Relaxed point defects in Zr8C7 (Fm-3m)

Each is one defect in a periodic cell, named by the atoms that it adds and removes. Nearby atoms may have rearranged, and its site needn't be the most stable one. Unless it was free, the lattice is the bulk crystal's, which may come from another functional.

One interstitial He atom (C28HeZr32), relaxed in r2SCAN with the lattice free:
61
Lattice="0 0 -9.4282 9.4282 0 0 0 -9.4282 0" pbc="T T T"
He 0.009 -9.414 -9.421
Zr 2.354 -7.069 -7.076
C 4.709 -7.069 -7.076
Zr 7.065 -7.069 -7.077
C 9.423 -7.074 -7.082
C 2.354 -4.713 -7.076
C 7.065 -4.713 -7.076
Zr 9.423 -4.714 -7.12
Zr 2.354 -2.358 -7.077
C 4.709 -2.358 -7.076
Zr 7.065 -2.358 -7.077
C 9.423 -2.353 -7.082
C 2.349 0.001 -7.082
Zr 4.709 0 -7.12
C 7.069 0.001 -7.082
Zr 4.709 -4.713 -7.021
Zr 9.424 0.001 -6.947
C 2.354 -7.069 -4.721
C 7.065 -7.069 -4.721
Zr 9.423 -7.112 -4.721
Zr 4.709 -7.013 -4.721
Zr 2.409 -4.713 -4.721
C 4.709 -4.713 -4.721
Zr 7.009 -4.713 -4.721
C 2.354 -2.358 -4.721
Zr 4.709 -2.414 -4.721
C 7.065 -2.358 -4.721
Zr 9.423 -2.315 -4.721
Zr 2.31 0 -4.721
Zr 7.108 0 -4.721
C 9.423 0.001 -4.721
Zr 9.424 0.001 -2.495
Zr 2.354 -7.069 -2.366
C 4.709 -7.069 -2.366
Zr 7.065 -7.069 -2.366
C 9.423 -7.074 -2.361
C 2.354 -4.713 -2.366
Zr 4.709 -4.713 -2.421
C 7.065 -4.713 -2.366
Zr 2.354 -2.358 -2.366
C 4.709 -2.358 -2.366
Zr 7.065 -2.358 -2.365
C 9.424 -2.353 -2.361
C 2.349 0.001 -2.361
C 7.069 0.001 -2.361
Zr 9.423 -4.714 -2.322
Zr 4.709 0 -2.322
C 2.349 -7.074 -0.007
Zr 4.709 -7.112 -0.007
C 7.069 -7.074 -0.007
Zr 9.424 -6.94 -0.007
Zr 2.31 -4.714 -0.007
Zr 7.108 -4.714 -0.007
C 9.423 -4.713 -0.007
Zr 9.424 -2.487 -0.007
C 2.349 -2.353 -0.007
C 7.069 -2.353 -0.007
Zr 4.709 -2.315 -0.007
Zr 2.483 0.001 -0.007
C 4.71 0.001 -0.007
Zr 6.936 0.001 -0.007
